Relaxed surfaces of FrNdCdPo2Te (Cmcm)

Miller indices refer to the conventional cell with roughly a = 4.6 Å, b = 17.2 Å, c = 12.0 Å. A slab's termination, or an adsorbate's site, needn't be the most stable one. Unless it was free, the lattice is the bulk crystal's, which may come from another functional.

A (010) slab (8 Cd, 8 Fr, 8 Nd, 16 Po and 8 Te atoms), relaxed in r2SCAN+rVV10 with the first 24 atoms held:
48
Lattice="9.2722 0 0 0 12.1371 0 0 0 33.7961" pbc="T T F"
Nd 0 0 12.75
Nd 4.636 0 12.75
Nd 0 6.069 12.75
Nd 4.636 6.069 12.75
Cd 2.318 3.034 13.47
Cd 6.954 3.034 13.47
Te 0 9.103 13.771
Te 4.636 9.103 13.771
Po 2.318 0.577 14.984
Po 6.954 0.577 14.984
Po 2.318 5.492 14.984
Po 6.954 5.492 14.984
Fr 2.318 9.103 16.898
Fr 6.954 9.103 16.898
Fr 0 3.034 17.151
Fr 4.636 3.034 17.151
Po 0 6.645 19.065
Po 4.636 6.645 19.065
Po 0 11.56 19.065
Po 4.636 11.56 19.065
Te 2.318 3.034 20.277
Te 6.954 3.034 20.277
Cd 0 9.103 20.578
Cd 4.636 9.103 20.578
Fr 0 9.103 8.574
Fr 2.321 3.034 8.876
Fr 6.951 3.034 8.876
Po 2.329 6.642 10.471
Po 6.943 6.642 10.471
Po 2.329 11.564 10.471
Po 6.943 11.564 10.471
Te 0 3.034 11.718
Te 4.636 3.034 11.719
Cd 2.346 9.103 12.025
Cd 6.926 9.103 12.025
Nd 2.326 0.031 21.351
Nd 6.946 0.031 21.351
Nd 2.326 6.037 21.351
Nd 6.946 6.037 21.351
Cd 0 3.034 22.061
Cd 4.636 3.034 22.146
Te 2.336 9.103 22.292
Te 6.936 9.103 22.292
Po 4.636 0.533 23.523
Po 0 0.574 23.534
Po 0 5.494 23.534
Po 4.636 5.536 23.523
Fr 0 9.103 25.221

A (010) slab (4 Cd, 4 Fr, 4 Nd, 8 Po and 4 Te atoms), relaxed in r2SCAN+rVV10:
24
Lattice="4.6361 0 0 0 12.1371 0 0 0 33.5436" pbc="T T F"
Fr 0 3.034 8.752
Po 0 6.601 10.247
Po 0 11.605 10.247
Te 2.318 3.034 11.584
Cd 0 9.103 11.646
Nd 2.318 6.103 12.487
Nd 2.318 12.102 12.487
Cd 0 3.034 13.342
Te 2.318 9.103 13.455
Po 0 0.55 14.758
Po 0 5.519 14.758
Fr 0 9.103 16.611
Fr 2.318 3.034 16.932
Po 2.318 6.619 18.785
Po 2.318 11.587 18.785
Te 0 3.034 20.088
Cd 2.318 9.103 20.201
Nd 0 0.035 21.056
Nd 0 6.034 21.056
Cd 2.318 3.034 21.898
Te 0 9.103 21.96
Po 2.318 0.532 23.296
Po 2.318 5.536 23.296
Fr 2.318 9.103 24.791

A (130) slab (6 Cd, 6 Fr, 6 Nd, 12 Po and 6 Te atoms), relaxed in r2SCAN+rVV10:
36
Lattice="11.0195 0 0 0 12.1371 0 0 0 26.58" pbc="T T F"
Fr 0.527 9.103 8.859
Cd 7.26 9.103 8.921
Po 8.388 6.581 9.182
Te 4.442 9.103 9.182
Po 8.388 11.624 9.182
Fr 9.995 3.034 10.039
Po 2.174 0.528 10.071
Po 2.174 5.541 10.071
Nd 5.384 6.095 10.11
Nd 5.384 12.111 10.11
Te 6.008 3.034 10.184
Cd 3.269 3.034 10.982
Cd 4.256 9.103 12.05
Fr 8.646 9.103 12.587
Te 1.457 9.103 12.659
Po 5.465 6.722 13.189
Po 5.465 11.484 13.189
Nd 2.242 0 13.29
Nd 2.242 6.069 13.29
Po 10.039 0.653 13.391
Po 10.039 5.415 13.391
Te 3.027 3.034 13.921
Fr 6.858 3.034 13.993
Cd 0.229 3.034 14.53
Cd 1.216 9.103 15.598
Te 9.496 9.103 16.396
Nd 10.12 0.026 16.47
Nd 10.12 6.042 16.47
Po 2.31 6.596 16.509
Fr 5.509 9.103 16.541
Po 2.31 11.61 16.509
Po 7.116 0.513 17.398
Te 0.042 3.034 17.398
Po 7.116 5.556 17.398
Fr 3.957 3.034 17.722
Cd 8.244 3.034 17.659

A (041) slab (6 Cd, 6 Fr, 6 Nd, 12 Po and 6 Te atoms), relaxed in r2SCAN+rVV10 with the first 18 atoms held:
36
Lattice="4.6361 0 0 2.318 25.7353 0 0 0 31.5982" pbc="T T F"
Cd 2.318 20.228 12.942
Po 2.318 11.204 12.987
Nd 4.636 17.127 13.27
Cd 2.318 14.025 13.599
Po 2.318 23.049 13.553
Fr 4.636 1.355 14.159
Te 4.636 14.604 15.241
Po 2.318 18.412 15.186
Te 4.636 8.201 15.331
Nd 4.636 11.403 15.286
Po 2.318 4.393 15.386
Fr 4.636 21.45 16.413
Cd 2.318 8.78 16.973
Po 4.636 25.492 17.019
Nd 4.636 5.679 17.301
Cd 2.318 2.577 17.63
Po 2.318 11.601 17.584
Fr 2.318 15.642 18.19
Fr 2.318 18.597 8.7
Po 2.318 22.623 8.923
Cd 2.318 25.241 9.929
Te 2.318 0.526 11.026
Te 4.636 19.711 11.296
Nd 4.636 22.877 11.265
Po 2.318 15.872 11.353
Fr 2.318 7.394 12.623
Te 4.636 3.145 19.234
Po 2.318 6.918 19.179
Te 2.318 22.545 19.302
Po 4.636 18.455 19.399
Nd 2.318 25.631 19.378
Nd 2.318 19.981 20.993
Cd 4.636 22.989 21.146
Po 2.318 0.124 21.624
Fr 2.318 4.022 21.943
Po 4.636 20.932 23.087

A (011) slab (6 Cd, 6 Fr, 6 Nd, 12 Po and 6 Te atoms), relaxed in r2SCAN+rVV10:
36
Lattice="4.6361 0 0 0 20.9663 0 0 0 32.3788" pbc="T T F"
Cd 0 4.633 8.809
Te 2.318 6.086 9.186
Po 0 1.924 9.532
Po 2.318 11.888 10.403
Fr 0 8.613 11.124
Nd 2.318 3.461 11.261
Fr 0 19.229 11.371
Nd 0 13.99 11.46
Po 2.318 16.123 11.721
Po 0 4.969 13.033
Te 2.318 0.863 13.133
Cd 2.318 11.596 13.262
Cd 0 2.299 14.126
Po 2.318 8.954 14.408
Te 0 13.02 14.373
Po 0 18.765 15.371
Fr 2.318 15.627 16.019
Nd 0 10.427 16.189
Nd 2.318 20.91 16.189
Fr 2.318 5.227 16.359
Po 0 2.089 17.008
Te 0 7.835 18.006
Po 2.318 11.901 17.971
Cd 0 18.556 18.253
Cd 2.318 9.259 19.116
Te 2.318 19.991 19.246
Po 0 15.885 19.346
Po 2.318 4.731 20.657
Nd 0 6.864 20.919
Fr 0 1.625 21.008
Nd 2.318 17.393 21.117
Fr 0 12.241 21.255
Po 2.318 8.966 21.976
Po 0 18.93 22.847
Te 2.318 14.769 23.192
Cd 0 16.222 23.57
